Relaxed point defects in AgInTe2Sr4O12 (P-1)

Each is one defect in a periodic cell, named by the atoms that it adds and removes. Nearby atoms may have rearranged, and its site needn't be the most stable one. Unless it was free, the lattice is the bulk crystal's, which may come from another functional.

One interstitial O atom (Ag4In4O49Sr16Te8, charge -1, atomic moments summing to 0.9 μB), loosely relaxed in r2SCAN:
81
Lattice="-5.7073 9.9914 0.015 -11.5101 -0.0049 -0.0107 5.7006 -3.1999 9.5822" pbc="T T T"
Ag -5.76 0.011 0.028
Ag -0.039 0.083 0.044
Ag -2.849 4.905 0.041
Sr -11.537 3.232 0.803
Sr -5.972 3.221 0.883
O -9.734 0.713 1.05
O -1.8 1.306 1.101
O -7.502 1.011 1.185
Sr -14.351 8.486 1.265
O -8.981 3.363 1.407
O -6.785 5.605 1.394
O -9.915 6.331 1.447
O -4.171 6.36 1.426
O -11.907 8.127 1.36
Sr -8.663 8.518 1.351
O -12.522 5.456 1.519
O -6.105 8.266 1.465
O -4.354 0.707 1.648
O -3.591 3.335 1.615
Te -8.836 1.837 2.535
Te -3.022 1.759 2.521
Te -11.455 6.683 2.513
Te -5.702 6.699 2.5
O -10.83 1.989 2.796
O -6.957 2.56 3.082
Sr -8.5 5.03 3.296
Sr -2.843 5.022 3.405
O -8.591 0.132 3.501
O -2.513 0.091 3.468
Sr -5.928 0.166 3.524
O -1.75 2.781 3.538
Sr -0.089 -0.094 3.594
O -13.016 7.175 3.614
O -7.247 7.209 3.619
O -10.344 7.896 3.594
O -5.361 5.222 3.721
O -4.548 7.756 3.685
O -11.001 5.274 3.78
O -4.264 2.123 3.977
O -9.142 2.817 4.239
In -11.309 3.256 4.55
In -2.952 -1.572 4.827
In 2.852 -1.601 4.833
In -5.853 3.34 4.75
O -7.395 4.603 5.633
O -1.65 4.557 5.649
O -0.327 1.488 5.738
O -1.083 -1.099 5.833
O -6.365 1.512 5.796
O -6.869 -1.116 5.865
O -4.265 -0.264 5.91
Sr -5.755 6.609 5.949
Sr -11.504 6.576 5.963
O 1.561 -0.448 6.118
Sr -2.862 1.874 6.071
O -9.02 6.735 6.162
O -3.259 6.712 6.168
O -4.374 4.151 6.307
Sr -8.78 1.758 6.375
O -10.172 4.171 6.376
Te -5.828 0.093 7.019
Te -0.086 0.066 7.062
Te -8.586 5.051 7.118
Te -2.8 5.052 7.118
O -7.122 5.97 7.937
O -1.717 0.417 7.964
O -8.103 3.455 8.049
O -2.313 3.451 8.007
O -1.366 6.01 7.984
O -5.341 -1.37 8.142
O -7.408 0.35 8.083
O -4.857 1.344 8.073
O 0.283 -1.377 8.247
O 0.875 1.283 8.182
Sr -2.9 -1.808 8.437
Sr 2.781 -1.753 8.354
O -9.718 5.616 8.548
Sr -5.675 3.651 8.642
O -3.953 5.605 8.558
Sr 0.095 3.646 8.671
Ag -2.952 1.834 9.462

One interstitial Ag atom (Ag5In4O48Sr16Te8, charge +1), loosely relaxed in r2SCAN:
81
Lattice="-5.7073 9.9914 0.015 -11.5101 -0.0049 -0.0107 5.7006 -3.1999 9.5822" pbc="T T T"
Ag -11.507 0.012 0.006
Ag -5.748 0.03 0.001
Ag -14.349 5.001 0.006
Ag -7.919 6.129 0.232
Sr -5.833 3.14 0.912
O -7.676 1.251 1.012
Sr -11.804 3.123 0.987
O -1.892 1.128 1.054
O -6.294 8.024 1.33
Sr -14.381 8.563 1.337
O -12.484 5.54 1.436
O -4.177 6.379 1.449
O -11.881 8.223 1.391
Sr -8.748 8.731 1.387
O -9.879 6.41 1.46
O -3.376 3.365 1.554
O -4.483 0.904 1.747
O -10.213 0.806 1.763
O -9.362 3.383 1.803
O -6.72 5.303 1.773
Te -8.737 1.742 2.532
Te -2.971 1.78 2.504
Te -11.444 6.728 2.495
Te -5.683 6.701 2.569
O -7.135 2.642 3.233
O -1.369 2.644 3.259
Sr -2.772 5.037 3.321
O -8.245 0.083 3.45
O -2.539 0.147 3.508
Sr -8.589 5.032 3.456
O -12.999 7.196 3.606
O -10.334 7.887 3.646
O -4.567 7.957 3.576
Sr -5.793 0.139 3.662
Sr -0.038 0.166 3.715
O -7.2 7.169 3.717
O -11.057 5.279 3.753
O -5.175 5.335 3.874
O -4.045 2.378 4.003
O -9.814 2.236 4.087
In -8.647 -1.578 4.781
In -2.888 -1.574 4.789
In -11.501 3.416 4.791
In -5.74 3.421 4.797
O -1.675 4.594 5.52
O -7.438 4.443 5.612
O -6.295 1.511 5.74
O -0.443 1.56 5.841
O -4.273 -0.334 5.9
Sr -11.45 6.676 5.887
O -6.916 -1.105 5.998
O -1.153 -1.052 5.957
O 1.513 -0.354 5.987
Sr -5.697 6.699 5.951
O -8.942 6.684 6.074
O -3.242 6.753 6.133
Sr -2.907 1.815 6.168
Sr -8.705 1.808 6.281
O -10.12 4.2 6.328
O -4.349 4.185 6.371
Te -5.803 0.132 7.035
Te -0.044 0.113 7.099
Te -8.524 5.06 7.097
Te -2.755 5.1 7.069
O -2.131 3.466 7.816
O -1.286 6.045 7.835
O -4.772 1.517 7.859
O -7.016 5.937 7.86
O -1.606 0.433 8.137
O -7.319 0.458 8.141
O 0.999 1.306 8.148
O -8.146 3.484 8.071
Sr -2.767 -1.874 8.2
Sr 2.895 -1.723 8.245
O 0.399 -1.378 8.205
O -5.223 -1.213 8.259
O -9.613 5.734 8.531
Sr 0.332 3.713 8.601
O -3.829 5.602 8.575
Sr -5.666 3.694 8.686
Ag -3.533 0.737 9.393

One interstitial Sr atom (Ag4In4O48Sr17Te8, charge +2), loosely relaxed in r2SCAN:
81
Lattice="-5.7073 9.9914 0.015 -11.5101 -0.0049 -0.0107 5.7006 -3.1999 9.5822" pbc="T T T"
Ag -14.214 4.867 0.05
Sr -11.651 3.038 0.928
O -1.952 1.054 1.043
Sr -5.836 3.053 0.989
O -7.641 1.035 1.053
O -11.874 8.103 1.345
Sr -14.408 8.503 1.342
O -4.327 6.418 1.411
O -9.151 3.264 1.474
O -3.424 3.32 1.536
O -12.489 5.415 1.459
O -6.827 5.459 1.526
O -9.908 6.299 1.53
Sr -9.168 8.699 1.556
O -10.253 0.808 1.737
O -4.57 0.911 1.773
O -6.412 8.293 1.804
Te -8.743 1.694 2.47
Te -2.994 1.745 2.49
Te -11.506 6.638 2.514
Te -5.805 6.659 2.605
O -7.147 2.578 3.223
O -1.366 2.561 3.23
Sr -2.892 4.991 3.295
Sr -8.637 4.865 3.442
O -8.347 0.081 3.515
O -2.649 0.126 3.549
O -13.098 7.135 3.542
Sr -0.109 0.064 3.642
Sr -5.878 0.131 3.721
O -4.658 7.803 3.684
O -10.444 7.856 3.667
O -11.091 5.243 3.788
O -5.317 5.194 3.779
O -7.321 6.951 3.833
O -9.812 2.382 3.955
O -4.039 2.406 3.988
In -5.787 3.366 4.794
In -0.062 3.377 4.786
In -8.668 8.327 4.807
In -2.905 8.318 4.807
O -1.797 4.495 5.479
O -7.534 4.334 5.638
O -6.24 1.517 5.836
O -6.946 -1.105 5.939
O -1.266 -1 5.903
O -4.29 -0.362 5.908
O 1.424 -0.412 5.852
Sr -11.483 6.64 5.918
O -0.377 1.587 6.008
Sr -5.862 6.646 5.954
Sr -8.693 1.666 6.125
Sr -2.911 1.734 6.084
O -3.427 6.626 6.051
O -8.991 6.664 6.181
O -10.218 4.166 6.292
O -4.428 4.028 6.377
Te -2.888 5.029 6.996
Te -0.047 -0.034 7.063
Te -5.792 0.063 7.07
Te -8.636 4.977 7.108
O -1.494 6.136 7.711
O -2.17 3.452 7.876
O -7.117 5.767 7.92
O 0.279 -1.663 7.979
O -8.336 3.318 8.017
O -7.319 0.365 8.14
O -4.736 1.298 8.078
O -5.255 -1.374 8.186
O -1.506 0.375 8.24
O 1.187 0.855 8.202
Sr -2.824 -1.842 8.289
Sr 2.803 -1.742 8.271
Sr 0.6 3.142 8.494
Sr -5.854 3.587 8.592
O -3.918 5.44 8.577
O -9.726 5.56 8.571
Ag -5.724 -3.15 9.505
Sr -2.926 1.835 9.549
Ag -1.409 4.709 9.496
Ag -5.8 6.747 9.562

One interstitial Te atom (Ag4In4O48Sr16Te9, charge +4), loosely relaxed in r2SCAN:
81
Lattice="-5.7073 9.9914 0.015 -11.5101 -0.0049 -0.0107 5.7006 -3.1999 9.5822" pbc="T T T"
Ag -14.258 4.975 0.012
Ag -5.757 9.789 0.131
Te -8.33 3.998 0.394
Sr -5.302 3.139 0.795
O -7.702 2.051 0.87
Sr -11.757 3.085 0.88
O -1.796 0.946 1.144
O -6.48 7.785 1.189
O -11.691 8.097 1.243
Sr -14.291 8.302 1.203
O -4.38 6.099 1.316
O -6.989 4.858 1.445
O -12.372 5.496 1.393
O -3.017 3.3 1.51
Sr -8.826 8.749 1.483
O -10.08 0.9 1.595
O -4.423 0.945 1.769
O -9.666 6.293 1.777
O -9.44 3.501 1.998
Te -2.844 1.728 2.546
Te -11.403 6.683 2.504
Te -5.741 6.667 2.506
Te -8.73 1.747 2.606
O -8.15 0.002 3.176
O -1.222 2.515 3.273
Sr -2.778 4.994 3.317
O -4.535 7.892 3.347
O -7.196 2.551 3.426
O -13.065 7.197 3.433
O -2.554 0.121 3.616
Sr -0.015 0.153 3.645
O -5.34 5.233 3.72
O -7.197 7.115 3.692
O -10.386 7.913 3.674
Sr -5.743 0.169 3.755
Sr -8.613 5.031 3.751
O -11.099 5.297 3.826
O -3.946 2.458 3.963
O -9.844 2.098 4.116
In -14.346 8.371 4.706
In -5.712 3.38 4.795
In -0.014 3.37 4.825
In -8.609 8.367 4.818
O -1.688 4.56 5.472
O 1.477 -0.405 5.803
O -7.363 4.335 5.83
O -6.937 -1.014 5.866
O -0.492 1.474 5.874
O -6.075 1.568 5.936
Sr -11.47 6.703 5.935
O -4.237 -0.484 6.047
O -8.933 6.588 6.006
Sr -5.739 6.622 6.037
O -1.219 -1.134 6.061
O -3.266 6.707 6.063
Sr -2.976 1.689 6.194
Sr -8.635 1.756 6.297
O -10.108 4.12 6.28
O -4.369 4.141 6.312
Te 0.025 0.017 7.04
Te -2.772 5.05 6.989
Te -5.803 0.029 7.116
Te -8.619 5.034 7.155
O -2.145 3.382 7.728
O -1.33 5.959 7.805
O -7.16 5.949 7.985
Sr -2.997 -1.884 8.145
O 0.519 -1.462 8.141
O -7.372 0.421 8.114
O 1.086 1.182 8.096
Sr 3.041 -1.856 8.238
O -5.514 -1.519 8.177
O -1.517 0.405 8.232
O -4.721 1.129 8.234
O -8.341 3.491 8.211
Sr -5.903 3.54 8.443
O -3.862 5.453 8.535
O -9.782 5.734 8.487
Sr 0.188 3.542 8.556
Ag -3.212 3.253 9.458
Ag -0.031 -3.179 9.572

One interstitial In atom (Ag4In5O48Sr16Te8, charge +3), loosely relaxed in r2SCAN:
81
Lattice="-5.7073 9.9914 0.015 -11.5101 -0.0049 -0.0107 5.7006 -3.1999 9.5822" pbc="T T T"
Ag -5.709 0.019 0.014
Ag -14.312 5.015 0.047
Ag -0.013 -0.016 0.05
In -8.051 5.945 0.316
O -7.67 1.168 1.042
Sr -5.783 3.06 0.974
O -1.893 1.088 1.109
Sr -11.858 3.087 1.052
O -6.642 7.659 1.077
Sr -14.356 8.553 1.329
O -12.432 5.545 1.421
O -9.79 6.429 1.395
O -4.28 6.377 1.381
O -11.825 8.209 1.376
Sr -8.839 8.816 1.44
O -3.292 3.363 1.563
O -10.281 0.908 1.761
O -4.496 0.937 1.823
O -9.236 3.433 1.751
O -6.814 5.18 1.76
Te -8.736 1.746 2.515
Te -11.429 6.729 2.496
Te -5.762 6.662 2.524
Te -2.956 1.79 2.555
O -7.129 2.582 3.265
O -1.353 2.636 3.326
Sr -2.79 5.036 3.373
O -8.342 0.071 3.466
O -4.651 7.975 3.462
O -2.523 0.177 3.579
Sr -8.607 4.953 3.6
O -13.003 7.211 3.594
O -10.308 7.879 3.6
Sr -5.869 0.118 3.675
O -11.052 5.295 3.744
O -7.242 7.16 3.676
Sr -0.001 0.227 3.787
O -5.233 5.323 3.831
O -4.008 2.458 4.029
O -9.789 2.335 4.061
In -2.895 -1.556 4.804
In 2.827 -1.591 4.797
In -11.498 3.433 4.815
In -5.733 3.401 4.824
O -1.68 4.532 5.618
O -7.389 4.43 5.684
O -6.312 1.507 5.751
O -4.317 -0.332 5.86
O -0.392 1.609 5.932
Sr -11.442 6.694 5.915
Sr -5.724 6.733 5.943
O 1.458 -0.383 5.988
O -6.945 -1.113 6.053
O -1.241 -0.977 6.076
O -8.9 6.695 6.063
Sr -2.868 1.811 6.153
O -3.264 6.746 6.153
Sr -8.708 1.797 6.278
O -10.094 4.249 6.281
O -4.321 4.183 6.401
Te -5.799 0.138 7.037
Te -8.524 5.087 7.117
Te -2.771 5.109 7.13
Te -0.039 0.143 7.175
O -4.721 1.558 7.795
O -7.01 5.938 7.89
O -1.287 6.043 7.858
O -2.158 3.441 7.996
O -8.235 3.504 8.109
Sr -2.679 -1.881 8.222
O 0.356 -1.381 8.246
O -7.278 0.485 8.177
O 1.102 1.266 8.182
Sr 2.888 -1.682 8.261
O -5.132 -1.129 8.318
O -1.537 0.584 8.315
Sr 0.402 3.682 8.544
O -9.64 5.78 8.52
Sr -5.736 3.687 8.645
O -3.841 5.573 8.631
Ag -3.726 0.62 9.34

One interstitial In atom (Ag4In5O48Sr16Te8, charge +1), loosely relaxed in r2SCAN:
81
Lattice="-5.7073 9.9914 0.015 -11.5101 -0.0049 -0.0107 5.7006 -3.1999 9.5822" pbc="T T T"
Ag -8.642 4.769 0.042
Ag -0.038 0.111 0.088
Ag -2.825 4.913 0.106
Sr -5.866 3.223 0.84
Sr -7.828 7.726 0.751
O -7.768 1.334 0.903
Sr -11.647 3.113 0.903
O -1.993 1.264 0.982
Sr -14.548 8.637 1.208
O -6.542 5.621 1.34
O -5.581 8.179 1.343
O -12.137 8.059 1.397
O -9.938 6.578 1.502
In -10.257 9.025 1.506
O -12.441 5.347 1.555
O -3.529 3.401 1.709
O -9.284 3.467 1.709
O -3.852 6.282 1.711
O -10.277 0.949 1.761
O -4.699 1.061 1.812
Te -8.744 1.811 2.481
Te -2.993 1.782 2.5
Te -5.496 6.693 2.544
Te -11.54 6.608 2.589
O -2.633 -0.006 3.216
O -1.362 2.577 3.241
O -7.105 2.653 3.189
O -8.258 0.096 3.339
Sr -8.46 5.067 3.382
O -7.214 7.268 3.38
Sr -2.82 4.916 3.538
O -10.465 8.085 3.514
Sr -0.08 0.106 3.662
O -5.361 5.262 3.828
O -12.977 7.033 3.762
O -4.596 7.855 3.789
Sr -5.871 0.339 3.919
O -10.916 5.32 3.858
O -4.004 2.249 4.091
O -9.763 2.288 4.065
In -8.617 8.409 4.683
In -8.619 -1.547 4.763
In -11.468 3.374 4.776
In -5.796 3.403 4.838
O -7.655 4.246 5.562
O -1.629 4.359 5.689
O -0.499 1.553 5.841
O -1.186 -1.074 5.861
O -6.886 -1.005 5.907
O 1.469 -0.279 5.864
O -8.946 6.671 5.913
O -4.241 -0.342 5.998
O -6.271 1.595 5.953
Sr -5.55 6.736 5.955
Sr -11.537 6.639 6.083
O -3.055 6.865 6.135
Sr -8.728 1.821 6.326
Sr -2.955 1.837 6.346
O -4.569 4.018 6.375
O -10.234 4.207 6.369
Te -0.05 0.077 7.021
Te -8.591 5.063 7.031
Te -5.841 0.101 7.119
Te -2.754 4.984 7.199
O -6.961 5.781 7.665
O 0.455 -1.45 8.042
Sr -3.018 -1.662 8.076
O -1.581 0.356 8.11
O 1.003 1.209 8.137
O -1.214 5.8 8.11
O -5.449 -1.434 8.155
O -7.403 0.432 8.156
O -4.785 1.239 8.207
O -2.274 3.318 8.235
O -8.335 3.53 8.152
Sr 2.888 -1.781 8.261
O -9.627 5.896 8.399
Sr 0.351 3.537 8.584
Sr -5.773 3.573 8.619
O -3.993 5.7 9.136
Ag -0.563 -2.996 9.321

O in place of one Ag atom (Ag3In4O49Sr16Te8, charge -1), loosely relaxed in r2SCAN:
80
Lattice="-5.7073 9.9914 0.015 -11.5101 -0.0049 -0.0107 5.7006 -3.1999 9.5822" pbc="T T T"
Ag -8.631 4.914 0.031
Ag -11.504 9.963 0.025
O -10.428 0.874 0.516
Sr -11.665 2.977 0.775
Sr -5.795 3.17 0.824
O -1.916 1.052 1.027
O -7.631 1.174 1.047
Sr -14.598 8.648 1.245
Sr -8.46 8.552 1.177
O -12.051 8.14 1.429
O -6.042 8.166 1.396
O -3.361 3.343 1.509
O -12.442 5.416 1.472
O -6.721 5.484 1.481
O -4.092 6.337 1.513
O -9.899 6.444 1.49
O -9.253 3.319 1.591
O -4.54 0.949 1.7
O -10.185 0.746 1.961
Te -2.973 1.734 2.441
Te -8.613 1.814 2.545
Te -11.493 6.683 2.526
Te -5.672 6.691 2.516
O -1.321 2.548 3.19
O -7.037 2.733 3.165
Sr -2.778 4.937 3.326
Sr -8.594 5.039 3.323
O -2.639 0.043 3.41
O -8.22 0.165 3.506
Sr -5.752 0.099 3.629
O -7.245 7.167 3.616
Sr -0.185 0.036 3.691
O -13.042 7.058 3.675
O -10.431 7.839 3.705
O -4.603 7.882 3.67
O -11.048 5.243 3.801
O -5.247 5.276 3.802
O -9.688 2.394 4.045
O -3.984 2.385 3.996
In -11.508 3.371 4.768
In -5.742 3.413 4.798
In -8.659 8.359 4.799
In -2.868 8.382 4.768
O -7.474 4.5 5.527
O -1.774 4.358 5.623
O -6.947 -1.049 5.804
O -0.512 1.517 5.795
O -6.263 1.553 5.766
O -1.161 -1.089 5.87
O -4.288 -0.294 5.856
O 1.458 -0.345 5.899
Sr -11.514 6.665 6.011
Sr -5.719 6.674 5.961
O -9.019 6.67 6.094
O -3.223 6.663 6.131
Sr -8.746 1.758 6.275
Sr -2.965 1.802 6.28
O -10.154 4.09 6.35
O -4.441 4.121 6.409
Te -5.859 0.077 6.989
Te -0.081 0.065 7.06
Te -8.551 5.013 7.072
Te -2.836 5.01 7.137
O -7.079 5.941 7.847
O -1.356 5.876 7.93
O -5.5 -1.484 7.954
O -7.42 0.396 8.048
O -8.011 3.414 7.951
O 0.448 -1.406 8.145
O -1.663 0.332 8.089
O -4.817 1.224 8.101
O 0.905 1.305 8.122
O -2.409 3.425 8.113
Sr -3.05 -1.841 8.345
Sr 2.978 -1.844 8.271
O -9.667 5.57 8.479
O -3.956 5.649 8.556
Sr -5.65 3.598 8.747
Sr 0.069 3.75 8.689
Ag -8.638 1.853 9.554

O in place of one Sr atom (Ag4In4O49Sr15Te8, charge -2), loosely relaxed in r2SCAN:
80
Lattice="-5.7073 9.9914 0.015 -11.5101 -0.0049 -0.0107 5.7006 -3.1999 9.5822" pbc="T T T"
Ag -14.34 5.031 0.035
Ag -5.73 9.928 0.02
Ag -11.511 9.878 0.099
Sr -5.781 2.997 0.826
Sr -11.608 3.126 0.838
O -7.617 1.082 0.952
O -1.885 1.104 0.971
O -10.159 6.211 1.224
Sr -14.466 8.513 1.159
Sr -8.721 8.524 1.181
O -9.108 3.26 1.305
O -12.061 7.958 1.32
O -6.258 8.064 1.282
O -4.291 6.252 1.41
O -6.477 5.216 1.453
O -3.389 3.301 1.554
O -4.459 0.83 1.707
O -10.199 0.9 1.65
O -12.611 5.297 1.651
Ag -8.476 5.146 1.808
Te -8.661 1.731 2.423
Te -2.932 1.705 2.47
Te -11.517 6.587 2.53
Te -5.784 6.746 2.586
O -7.894 6.704 2.778
O -7.023 2.545 3.117
O -1.297 2.543 3.19
O -4.257 7.944 3.214
O -2.536 0.036 3.41
O -8.219 0.095 3.398
Sr -2.914 4.974 3.383
O -10.372 7.888 3.463
Sr -0.001 0.124 3.622
Sr -5.747 0.14 3.679
O -12.955 7.039 3.746
O -10.935 5.253 3.788
O -9.754 2.273 3.929
O -5.316 5.389 3.903
O -4.014 2.339 3.997
O -6.487 7.803 4.126
In -8.554 8.158 4.638
In -11.45 3.401 4.713
In -5.852 3.454 4.722
In -14.392 8.364 4.698
O -1.725 4.402 5.602
O -7.422 4.533 5.69
O 1.379 -0.433 5.845
O -6.261 1.55 5.794
O -0.461 1.552 5.83
O -6.993 -1.092 5.899
O -4.331 -0.41 5.859
Sr -11.507 6.637 5.947
O -3.282 6.651 6.027
O -1.446 -0.993 6.214
Sr -8.74 1.774 6.227
O -9.056 6.712 6.17
Sr -5.771 6.678 6.199
Sr -2.95 1.744 6.346
O -10.175 4.04 6.349
O -4.42 4.08 6.314
Te -5.837 0.059 7.016
Te -0.088 0.081 7.088
Te -8.637 5.02 7.102
Te -2.865 5.021 7.074
O -1.44 6.007 7.855
O -8.114 3.432 8.031
O -7.277 6 8.021
O 0.402 -1.453 8.136
O -5.438 -1.448 8.119
O -7.385 0.42 8.074
O -4.762 1.187 8.089
O 1.12 1.185 8.068
O -2.463 3.499 8.113
Sr 2.892 -1.762 8.206
Sr -2.923 -1.598 8.255
O -1.474 0.574 8.287
O -4.064 5.684 8.431
O -9.863 5.509 8.49
Sr -5.654 3.513 8.592
Sr -0.002 3.418 8.707

O in place of one Sr atom (Ag4In4O49Sr15Te8, charge -4), loosely relaxed in r2SCAN:
80
Lattice="-5.7073 9.9914 0.015 -11.5101 -0.0049 -0.0107 5.7006 -3.1999 9.5822" pbc="T T T"
Ag -5.698 0.005 0.007
Sr -11.604 3.137 0.757
Sr -5.832 3.091 0.898
O -1.919 1.084 0.986
O -7.6 1.155 0.971
O -11.868 8.016 1.186
Sr -14.266 8.556 1.188
O -6.718 5.481 1.391
O -4.165 6.451 1.427
O -6.274 8.172 1.421
Sr -8.826 8.614 1.394
O -9.173 3.321 1.502
O -3.384 3.339 1.467
O -12.455 5.406 1.476
O -9.84 6.299 1.465
O -10.204 0.872 1.612
O -4.488 0.91 1.807
Te -8.689 1.725 2.433
Te -2.95 1.763 2.464
Te -11.425 6.673 2.465
Te -5.735 6.69 2.498
O -1.233 2.597 3.079
O -7.169 2.718 3.181
O -8.388 0.062 3.345
Sr -8.531 4.944 3.332
Sr -2.873 4.989 3.291
O -2.454 0.154 3.503
O -13.032 7.121 3.521
Sr 0.026 0.141 3.623
O -7.292 7.111 3.64
O -10.341 7.842 3.564
O -5.355 5.209 3.696
O -4.627 7.842 3.662
O -11.004 5.263 3.778
O -9.79 2.325 3.969
O -3.752 2.657 3.976
In -8.606 -1.565 4.694
In -0.037 3.401 4.743
In -2.958 -1.554 4.764
In -5.768 2.898 4.821
O -5.27 0.808 5.134
O -1.709 4.54 5.475
O -7.571 4.438 5.627
O -1.022 -1.138 5.844
O -0.48 1.504 5.771
O 1.551 -0.305 5.924
Sr -5.769 6.507 5.856
Sr -11.477 6.763 5.885
O -7.06 -1.104 6.011
O -9.017 6.638 6.034
O -3.269 6.673 6.078
Sr -2.982 1.607 6.179
Sr -8.837 1.894 6.33
O -4.391 4.133 6.311
O -3.932 -0.728 6.358
O -10.259 4.151 6.39
O -6.561 2.176 6.622
Te -5.825 0.215 6.905
Te -0.031 0.035 7.04
Te -2.806 4.993 7.037
Te -8.637 5.085 7.097
O -1.313 5.917 7.786
O -2.234 3.371 7.85
O -7.121 5.963 7.87
O -5.568 -1.36 8.149
O -1.587 0.305 8.094
O -7.39 0.406 8.141
O -4.679 1.193 8.137
O 0.917 1.316 8.101
Sr 3.02 -1.766 8.158
O 0.529 -1.385 8.183
O -8.364 3.598 8.246
Sr -3.077 -1.738 8.329
Sr -5.749 3.513 8.53
O -3.873 5.523 8.545
O -9.751 5.814 8.499
Sr 0.112 3.651 8.699
Ag -2.86 1.826 9.515
Ag -8.626 1.745 9.556
Ag -0.099 6.774 9.591

O in place of one Sr atom (Ag4In4O49Sr15Te8, charge -3, atomic moments summing to 0.9 μB), loosely relaxed in r2SCAN:
80
Lattice="-5.7073 9.9914 0.015 -11.5101 -0.0049 -0.0107 5.7006 -3.1999 9.5822" pbc="T T T"
Ag -2.879 5.024 0.033
Ag -11.492 9.89 0.1
Sr -5.833 3.077 0.848
Sr -11.639 3.151 0.834
O -7.607 1.102 0.95
O -1.889 1.128 0.962
Sr -14.499 8.516 1.141
O -10.155 6.404 1.172
Sr -8.687 8.482 1.181
O -9.219 3.175 1.346
O -6.497 5.352 1.322
O -6.231 8.143 1.347
O -4.242 6.311 1.395
O -12.119 8.086 1.425
O -3.412 3.301 1.57
O -12.591 5.37 1.568
O -10.164 0.759 1.678
O -4.456 0.818 1.716
Ag -8.546 5.026 2.004
Te -8.674 1.698 2.425
Te -2.938 1.698 2.471
Te -11.497 6.636 2.495
Te -5.8 6.732 2.571
O -7.889 6.724 2.856
O -7.049 2.566 3.117
O -1.301 2.559 3.169
O -4.192 7.923 3.214
Sr -2.899 5.014 3.333
O -2.514 0.029 3.407
O -8.183 0.109 3.442
O -10.373 7.882 3.53
Sr 0.013 0.087 3.63
Sr -5.722 0.122 3.69
O -10.914 5.227 3.701
O -5.303 5.328 3.841
O -12.916 7.008 3.775
O -9.791 2.215 3.934
O -4.012 2.303 4.012
O -6.353 7.779 4.189
In -8.448 8.048 4.561
In -11.452 3.397 4.688
In -5.852 3.44 4.712
In -14.373 8.354 4.695
O -1.722 4.403 5.563
O -7.403 4.549 5.687
O -0.479 1.535 5.822
O -6.288 1.554 5.797
O -7.008 -1.104 5.935
O -4.361 -0.396 5.904
O 1.384 -0.444 5.869
Sr -11.481 6.64 5.902
O -3.279 6.635 6.008
O -1.456 -1.009 6.222
Sr -8.759 1.758 6.215
Sr -5.741 6.639 6.213
O -9.037 6.707 6.161
O -10.16 4.041 6.306
O -4.423 4.084 6.313
Sr -2.961 1.728 6.353
Te -5.855 0.077 7.035
Te -2.846 5.015 7.05
Te -0.098 0.071 7.091
Te -8.635 5.013 7.095
O -1.416 6.007 7.814
O -8.126 3.419 8.01
O -7.273 5.981 8.026
O -7.415 0.422 8.083
O -4.797 1.221 8.109
O 1.094 1.203 8.056
O -2.447 3.496 8.082
Sr 2.883 -1.775 8.198
O -5.449 -1.419 8.158
O 0.396 -1.444 8.165
Sr -2.933 -1.617 8.252
O -1.499 0.557 8.278
O -4.033 5.691 8.415
O -9.879 5.509 8.456
Sr -5.67 3.536 8.61
Sr -0.024 3.414 8.741
Ag -0.044 6.744 9.578

O in place of one Te atom (Ag4In4O49Sr16Te7, charge -2), loosely relaxed in r2SCAN:
80
Lattice="-5.7073 9.9914 0.015 -11.5101 -0.0049 -0.0107 5.7006 -3.1999 9.5822" pbc="T T T"
Ag -2.93 4.936 0.035
Ag -8.543 5.196 0.005
O -7.213 0.803 0.801
Sr -11.582 3.182 0.848
O -1.785 1.17 0.99
Sr -5.927 3.064 0.991
O -8.946 3.065 1.06
O -10.055 1.03 1.303
O -12.449 5.496 1.446
O -11.9 8.149 1.35
O -6.239 8.101 1.352
Sr -8.664 8.513 1.432
Sr -14.356 8.655 1.388
O -3.452 3.251 1.537
O -6.668 5.413 1.473
O -9.877 6.32 1.479
O -4.131 6.447 1.556
O -8.874 1.783 1.719
O -4.347 0.72 1.8
Te -2.859 1.704 2.503
Te -11.425 6.705 2.534
Te -5.756 6.693 2.556
O -1.28 2.687 3.131
O -6.758 2.723 3.243
Sr -2.788 4.95 3.237
Sr -8.555 4.471 3.272
Sr -6.225 0.315 3.42
O -8.575 -0.159 3.532
O -2.28 0.082 3.457
Sr 0.426 0.457 3.617
O -7.401 6.992 3.607
O -13.003 7.094 3.629
O -10.384 7.986 3.613
O -4.846 7.917 3.737
O -10.985 5.326 3.795
O -5.206 5.314 3.834
O -3.802 2.353 4.066
O -9.963 2.592 4.108
In -2.884 -1.566 4.755
In -5.645 3.395 4.772
In -2.945 8.295 4.829
In -0.083 3.47 4.893
O -1.814 4.57 5.548
O -7.574 4.396 5.638
O -6.171 1.512 5.836
O -0.585 1.499 5.863
Sr -5.915 6.645 5.877
Sr -11.415 6.743 5.928
O -6.983 -1.084 6.013
O -4.229 -0.413 6.028
O 1.416 -0.362 6.01
Sr -8.697 1.798 6.037
O -1.275 -1.133 6.152
O -3.457 6.707 6.183
O -8.919 6.751 6.223
Sr -2.987 1.769 6.341
O -4.434 4.099 6.462
O -10.323 4.364 6.514
Te -5.811 0.074 7.076
Te -0.093 0.1 7.129
Te -2.865 5.091 7.118
Te -8.613 5.051 7.16
O -1.441 6.14 7.782
O -6.998 5.781 7.909
O -8.279 3.403 8.047
O -2.219 3.546 7.999
O 0.996 1.336 8.073
O -5.413 -1.405 8.211
O -7.334 0.489 8.157
O -1.598 0.467 8.249
O -4.749 1.255 8.17
Sr 2.912 -1.652 8.266
O 0.435 -1.351 8.299
Sr -2.92 -1.706 8.362
Sr -5.817 3.517 8.698
O -3.941 5.578 8.669
O -9.59 5.749 8.661
Sr 0.196 3.579 8.783
Ag -5.641 6.722 9.505
Ag -0.094 6.68 9.557
